Relaxed surfaces of Sc3Ni (Pnma)

Miller indices refer to the conventional cell with roughly a = 6.3 Å, b = 8.9 Å, c = 5.8 Å. A slab's termination, or an adsorbate's site, needn't be the most stable one. Unless it was free, the lattice is the bulk crystal's, which may come from another functional.

A (010) slab (8 Ni and 24 Sc atoms), relaxed in r2SCAN:
32
Lattice="5.8994 0 0 0 6.2798 0 0 0 31.5296" pbc="T T F"
Sc 4.896 2.045 7.643
Sc 3.953 5.185 7.643
Ni 3.326 0.676 9.149
Sc 2.102 2.931 9.085
Ni 5.523 3.816 9.149
Sc 0.847 6.071 9.085
Sc 4.825 1.971 10.822
Sc 4.024 5.111 10.822
Sc 1.841 1.155 11.874
Sc 1.109 4.295 11.874
Ni 0.222 2.551 13.539
Ni 2.728 5.691 13.539
Sc 5.184 0.193 13.565
Sc 3.665 3.333 13.565
Sc 1.84 1.142 15.22
Sc 1.11 4.282 15.22
Sc 4.79 1.998 16.31
Sc 4.059 5.137 16.31
Ni 3.172 0.589 17.991
Sc 2.234 2.947 17.965
Ni 5.678 3.729 17.991
Sc 0.716 6.087 17.965
Sc 4.79 1.985 19.655
Sc 4.059 5.125 19.655
Sc 1.876 1.168 20.708
Sc 1.074 4.308 20.708
Sc 5.052 0.209 22.445
Ni 0.376 2.464 22.381
Sc 3.797 3.349 22.445
Ni 2.573 5.604 22.381
Sc 1.946 1.095 23.886
Sc 1.004 4.234 23.886

A (100) slab (8 Ni and 24 Sc atoms), relaxed in r2SCAN:
32
Lattice="5.8994 0 0 0 8.8579 0 0 0 26.6159" pbc="T T F"
Sc 5.28 0.167 7.689
Sc 5.28 4.262 7.689
Sc 2.984 6.643 8.376
Sc 2.191 2.214 8.556
Ni 5.568 2.214 9.115
Ni 5.246 6.643 9.199
Sc 1.109 4.953 10.058
Sc 1.109 8.334 10.058
Sc 4.089 0.41 10.463
Sc 4.089 4.019 10.463
Ni 2.913 6.643 10.975
Sc 0.797 2.214 11.494
Sc 5.24 6.643 12.075
Ni 3.306 2.214 12.193
Sc 1.999 5.022 13.008
Sc 1.999 8.265 13.008
Sc 4.949 0.593 13.608
Sc 4.949 3.836 13.608
Ni 0.356 6.643 14.423
Sc 2.291 2.214 14.541
Sc 3.747 6.643 15.122
Ni 5.863 2.214 15.641
Sc 1.14 4.839 16.153
Sc 1.14 8.448 16.153
Sc 4.059 0.524 16.558
Sc 4.059 3.905 16.558
Ni 2.296 2.214 17.417
Ni 2.618 6.643 17.501
Sc 5.141 6.643 18.06
Sc 0.034 2.214 18.239
Sc 2.33 4.596 18.927
Sc 2.33 8.691 18.927

A (031) slab (16 Ni and 48 Sc atoms), relaxed in r2SCAN:
64
Lattice="6.2798 0 0 0 19.7912 0 0 0 24.3383" pbc="T T F"
Sc 6.057 7.603 7.847
Sc 3.362 17.499 7.847
Ni 3.767 8.652 7.919
Ni 5.653 18.548 7.919
Sc 5.028 4.116 7.973
Sc 4.392 14.012 7.973
Sc 1.794 3.45 8.156
Sc 1.346 13.345 8.156
Sc 4.346 0.915 8.312
Sc 5.074 10.811 8.312
Sc 2.866 6.406 8.589
Sc 0.274 16.301 8.589
Sc 1.179 0.203 8.843
Sc 1.961 10.099 8.843
Ni 0.506 5.543 9.079
Ni 2.633 15.439 9.079
Ni 3.609 3.12 9.805
Ni 5.81 13.016 9.805
Sc 6.074 2.435 10.514
Sc 4.297 8.537 10.484
Sc 3.346 12.331 10.514
Sc 5.123 18.433 10.484
Sc 1.119 7.857 10.847
Sc 2.021 17.752 10.847
Sc 5.039 5.402 10.878
Sc 4.381 15.297 10.878
Sc 1.944 4.712 11.113
Sc 1.196 14.608 11.113
Sc 3.002 1.037 11.233
Sc 0.138 10.932 11.233
Ni 0.588 0.192 11.519
Ni 2.552 10.087 11.519
Ni 5.692 7.737 12.819
Ni 3.728 17.633 12.819
Sc 3.278 6.892 13.105
Sc 6.142 16.788 13.105
Sc 4.336 3.217 13.225
Sc 5.084 13.112 13.225
Sc 5.161 0.072 13.491
Sc 1.241 2.527 13.461
Sc 4.259 9.968 13.491
Sc 1.899 12.423 13.461
Sc 0.206 5.494 13.824
Sc 2.934 15.389 13.824
Sc 1.157 9.287 13.855
Sc 1.983 19.183 13.855
Ni 2.67 4.809 14.533
Ni 0.47 14.705 14.533
Ni 5.773 2.386 15.259
Ni 3.646 12.281 15.259
Sc 5.101 7.726 15.496
Sc 4.319 17.621 15.496
Sc 3.414 1.523 15.749
Sc 6.006 11.419 15.749
Sc 1.934 7.014 16.026
Sc 1.206 16.909 16.026
Sc 4.486 4.479 16.183
Sc 4.934 14.375 16.183
Sc 1.252 3.813 16.365
Ni 0.627 9.172 16.419
Sc 1.888 13.708 16.365
Ni 2.513 19.068 16.419
Sc 0.222 0.326 16.492
Sc 2.918 10.221 16.492

A (110) slab (12 Ni and 36 Sc atoms), relaxed in r2SCAN:
48
Lattice="5.8994 0 0 0 10.8581 0 0 0 29.0237" pbc="T T F"
Sc 2.26 8.254 7.459
Ni 0.374 9.942 7.75
Sc 0.858 5.254 8.033
Sc 1.018 1.739 8.106
Sc 3.855 3.473 8.154
Sc 3.903 0.065 8.361
Ni 3.235 5.846 8.564
Sc 5.047 7.858 8.829
Ni 2.742 1.578 10.004
Sc 1.202 10.146 10.009
Sc 2.232 7.123 10.482
Sc 1.777 3.86 10.624
Sc 4.735 5.151 10.695
Sc 5.169 1.911 10.804
Ni 5.679 7.468 11.243
Sc 4.155 9.699 11.334
Sc 1.895 1.129 12.492
Ni 0.192 3.248 12.749
Sc 0.77 8.957 13.077
Sc 1.075 5.636 13.193
Sc 4.031 7.035 13.269
Sc 3.648 3.742 13.426
Ni 3.214 9.437 13.692
Sc 4.834 0.742 13.899
Sc 1.065 2.927 15.124
Ni 2.685 5.09 15.332
Sc 2.252 10.786 15.598
Sc 1.869 7.492 15.755
Sc 4.825 8.891 15.831
Sc 5.129 5.571 15.946
Ni 5.708 0.422 16.274
Sc 4.004 2.54 16.532
Sc 1.744 4.829 17.689
Ni 0.22 7.059 17.781
Sc 0.731 1.758 18.22
Sc 1.165 9.376 18.328
Sc 4.123 10.667 18.4
Sc 3.667 7.405 18.542
Ni 3.158 2.092 19.02
Sc 4.697 4.381 19.015
Sc 0.852 6.669 20.195
Ni 2.665 8.682 20.46
Sc 1.996 3.605 20.663
Sc 2.044 0.196 20.87
Sc 4.882 1.931 20.918
Sc 5.041 9.274 20.991
Ni 5.525 4.586 21.274
Sc 3.639 6.273 21.564

A (101) slab (12 Ni and 36 Sc atoms), relaxed in r2SCAN:
48
Lattice="8.6162 0 0 0 8.8579 0 0 0 28.5688" pbc="T T F"
Sc 1.511 2.214 8.517
Sc 7.174 4.653 8.462
Sc 7.174 8.633 8.462
Sc 5.344 2.214 8.803
Ni 7.92 2.214 9.507
Sc 4.164 4.73 9.827
Sc 4.164 8.557 9.827
Sc 0.996 5.014 10.14
Ni 7.452 6.643 10.105
Sc 0.996 8.273 10.14
Ni 3.226 2.214 10.256
Ni 2.817 6.643 10.926
Sc 6.96 0.576 11.45
Sc 6.96 3.853 11.45
Sc 1.117 2.214 11.735
Sc 5.514 6.643 11.804
Sc 4.443 2.214 12.569
Sc 8.615 6.643 12.571
Sc 2.823 4.897 12.746
Sc 2.823 8.39 12.746
Ni 6.818 2.214 13.645
Ni 2.231 2.214 14.036
Sc 0.041 0.49 14.185
Sc 0.041 3.939 14.185
Sc 5.611 4.919 14.384
Sc 5.611 8.368 14.384
Ni 3.421 6.643 14.533
Ni 7.45 6.643 14.924
Sc 2.829 0.468 15.823
Sc 2.829 3.961 15.823
Sc 5.653 2.214 15.998
Sc 1.209 6.643 16
Sc 0.138 2.214 16.764
Sc 4.535 6.643 16.834
Sc 7.309 5.005 17.119
Sc 7.309 8.282 17.119
Ni 2.835 2.214 17.643
Ni 2.426 6.643 18.313
Sc 4.657 0.585 18.429
Sc 4.657 3.844 18.429
Ni 6.816 2.214 18.464
Sc 1.488 0.301 18.742
Sc 1.488 4.128 18.742
Ni 6.348 6.643 19.062
Sc 0.309 6.643 19.765
Sc 7.094 0.224 20.106
Sc 7.094 4.204 20.106
Sc 4.141 6.643 20.052

A (210) slab (16 Ni and 48 Sc atoms), relaxed in r2SCAN with the first 24 atoms held:
64
Lattice="5.8994 0 0 0 18.7959 0 0 0 26.3596" pbc="T T F"
Sc 3.669 1.128 11.152
Sc 5.18 10.526 11.152
Sc 1.109 3.019 11.484
Sc 1.84 12.417 11.484
Sc 4.059 4.324 11.916
Sc 4.79 13.722 11.916
Sc 0.719 6.215 12.248
Sc 2.231 15.613 12.248
Sc 1.84 9.266 12.601
Sc 1.109 18.664 12.601
Ni 3.17 6.479 12.991
Ni 5.679 15.877 12.991
Ni 2.73 1.914 13.369
Ni 0.22 11.312 13.369
Sc 4.79 8.524 13.759
Sc 4.059 17.922 13.759
Sc 5.18 2.177 14.111
Sc 3.669 11.575 14.111
Sc 1.84 4.068 14.443
Sc 1.109 13.466 14.443
Sc 4.79 5.373 14.876
Sc 4.059 14.771 14.876
Sc 2.231 7.264 15.208
Sc 0.719 16.662 15.208
Sc 3.061 9.142 7.748
Sc 5.788 18.539 7.748
Sc 5.242 6.678 7.957
Sc 3.607 16.076 7.957
Sc 2.054 1.916 8.553
Sc 0.896 11.313 8.553
Ni 5.1 9.366 8.799
Ni 3.749 18.764 8.799
Sc 4.93 3.111 9.001
Sc 3.919 12.509 9.001
Sc 2.249 5.246 9.365
Sc 0.701 14.644 9.365
Sc 1.104 8.214 9.862
Sc 1.846 17.612 9.862
Ni 5.63 5.382 9.99
Ni 3.22 14.78 9.99
Ni 0.192 0.867 10.062
Ni 2.758 10.265 10.062
Sc 4.11 7.537 10.695
Sc 4.739 16.934 10.695
Sc 1.789 0.856 15.664
Sc 1.161 10.254 15.664
Ni 5.708 7.525 16.298
Ni 3.141 16.923 16.298
Ni 0.27 3.01 16.369
Ni 2.68 12.408 16.369
Sc 4.795 0.178 16.498
Sc 4.054 9.576 16.498
Sc 3.651 3.147 16.994
Sc 5.199 12.545 16.994
Sc 0.969 5.281 17.359
Sc 1.98 14.679 17.359
Ni 2.15 8.425 17.561
Ni 0.799 17.822 17.561
Sc 3.845 6.477 17.806
Sc 5.004 15.875 17.806
Sc 0.658 1.715 18.402
Sc 2.292 11.113 18.402
Sc 0.112 8.649 18.612
Sc 2.838 18.047 18.612

A (021) slab (12 Ni and 36 Sc atoms), relaxed in r2SCAN:
48
Lattice="6.2798 0 0 0 14.7538 0 0 0 25.0961" pbc="T T F"
Sc 5.055 0.005 7.539
Sc 2.804 2.271 7.715
Sc 1.888 14.1 7.911
Sc 4.366 11.657 8.394
Ni 0.565 1.622 8.481
Ni 5.648 9.425 8.475
Sc 3.369 8.383 8.56
Sc 1.18 11.033 9.037
Sc 4.267 4.814 9.316
Sc 0.269 7.301 9.478
Ni 3.703 14.12 9.556
Sc 1.202 4.107 9.681
Sc 5.036 1.799 10.132
Ni 2.565 6.54 10.085
Sc 6.1 13.545 10.332
Sc 2.004 1.137 10.593
Sc 5.135 9.819 10.967
Sc 2.992 12.306 11.256
Ni 5.693 4.506 11.426
Sc 2.012 9.203 11.424
Ni 0.598 11.514 11.712
Sc 4.35 6.794 11.841
Sc 3.343 3.693 12.178
Sc 1.224 6.162 12.278
Sc 4.364 0.057 12.818
Sc 0.203 2.526 12.919
Sc 1.21 14.178 13.255
Ni 3.738 9.458 13.384
Ni 2.553 1.712 13.67
Sc 5.151 11.769 13.672
Sc 6.132 8.666 13.84
Sc 1.995 11.153 14.129
Sc 5.144 5.081 14.503
Sc 2.96 7.427 14.764
Sc 1.896 4.419 14.964
Ni 5.705 14.433 15.011
Sc 4.341 2.111 15.415
Ni 0.563 6.852 15.54
Sc 3.409 13.672 15.618
Sc 1.127 1.404 15.78
Sc 4.32 9.939 16.059
Sc 0.229 12.589 16.536
Ni 3.705 4.596 16.616
Ni 2.509 11.548 16.621
Sc 1.226 9.316 16.702
Sc 5.028 6.872 17.185
Sc 5.944 3.947 17.381
Sc 1.915 6.214 17.557

A (301) slab (24 Ni and 72 Sc atoms), relaxed in r2SCAN:
96
Lattice="8.8579 0 0 0 18.7794 0 0 0 25.7822" pbc="T T F"
Sc 4.82 9.512 7.647
Sc 8.467 9.512 7.647
Ni 6.643 4.036 7.675
Sc 0.532 12.634 7.708
Sc 3.897 12.634 7.708
Ni 6.643 14.023 7.735
Sc 6.643 6.564 7.901
Sc 2.214 15.677 7.927
Sc 6.643 17.38 8.164
Sc 4.765 1.937 8.274
Sc 8.522 1.937 8.274
Ni 2.214 10.764 8.266
Sc 0.475 5.13 8.585
Sc 3.954 5.13 8.585
Sc 2.214 8.023 8.581
Ni 2.214 0.916 9.222
Ni 6.643 9.467 9.309
Sc 6.643 12.128 9.42
Ni 6.643 0.781 9.511
Sc 5.011 14.924 9.492
Sc 8.276 14.924 9.492
Sc 0.526 17.93 9.672
Sc 3.903 17.93 9.672
Sc 6.643 4.064 10.009
Sc 2.214 3.02 10.196
Ni 2.214 6.115 10.232
Sc 4.949 7.702 10.229
Sc 8.338 7.702 10.229
Sc 0.602 10.739 10.338
Sc 3.827 10.739 10.338
Sc 2.214 13.459 10.271
Ni 2.214 16.011 10.325
Sc 4.884 1.731 11.362
Sc 8.403 1.731 11.362
Ni 6.643 15.248 11.435
Sc 6.643 17.815 11.382
Ni 6.643 6.202 11.52
Sc 0.44 4.913 11.759
Sc 3.989 4.913 11.759
Sc 2.214 8.245 11.828
Sc 6.643 9.839 11.908
Sc 2.214 0.253 12.106
Ni 2.214 11.818 12.249
Sc 4.996 13.188 12.199
Sc 8.29 13.188 12.199
Sc 0.577 16.234 12.331
Sc 3.852 16.234 12.331
Ni 2.214 2.871 12.619
Ni 6.643 1.949 13.163
Sc 5.006 7.366 13.451
Sc 8.281 7.366 13.451
Ni 6.643 11.782 13.533
Sc 0.568 10.411 13.583
Sc 3.861 10.411 13.583
Sc 6.643 4.566 13.677
Sc 2.214 13.76 13.874
Sc 6.643 15.354 13.955
Sc 4.869 18.686 14.024
Sc 8.418 18.686 14.024
Ni 2.214 8.352 14.348
Ni 2.214 17.398 14.262
Sc 0.455 3.089 14.42
Sc 3.974 3.089 14.42
Sc 2.214 5.784 14.4
Sc 5.031 12.86 15.444
Sc 8.256 12.86 15.444
Ni 6.643 7.588 15.457
Sc 6.643 10.14 15.511
Sc 6.643 1.8 15.586
Sc 0.52 15.897 15.553
Sc 3.909 15.897 15.553
Ni 6.643 17.485 15.55
Sc 2.214 0.756 15.774
Sc 4.955 5.67 16.11
Sc 8.332 5.67 16.11
Ni 2.214 4.039 16.271
Sc 0.582 8.675 16.29
Sc 3.847 8.675 16.29
Sc 2.214 11.472 16.362
Ni 2.214 14.133 16.473
Ni 6.643 3.904 16.56
Sc 6.643 15.576 17.201
Sc 4.904 18.469 17.197
Sc 8.383 18.469 17.197
Sc 0.336 2.883 17.508
Sc 4.093 2.883 17.508
Ni 6.643 12.835 17.516
Sc 2.214 6.219 17.618
Sc 6.643 7.922 17.855
Sc 2.214 17.035 17.882
Ni 2.214 9.576 18.047
Ni 2.214 0.784 18.107
Sc 4.961 10.965 18.074
Sc 8.326 10.965 18.074
Sc 0.391 14.087 18.135
Sc 4.038 14.087 18.135
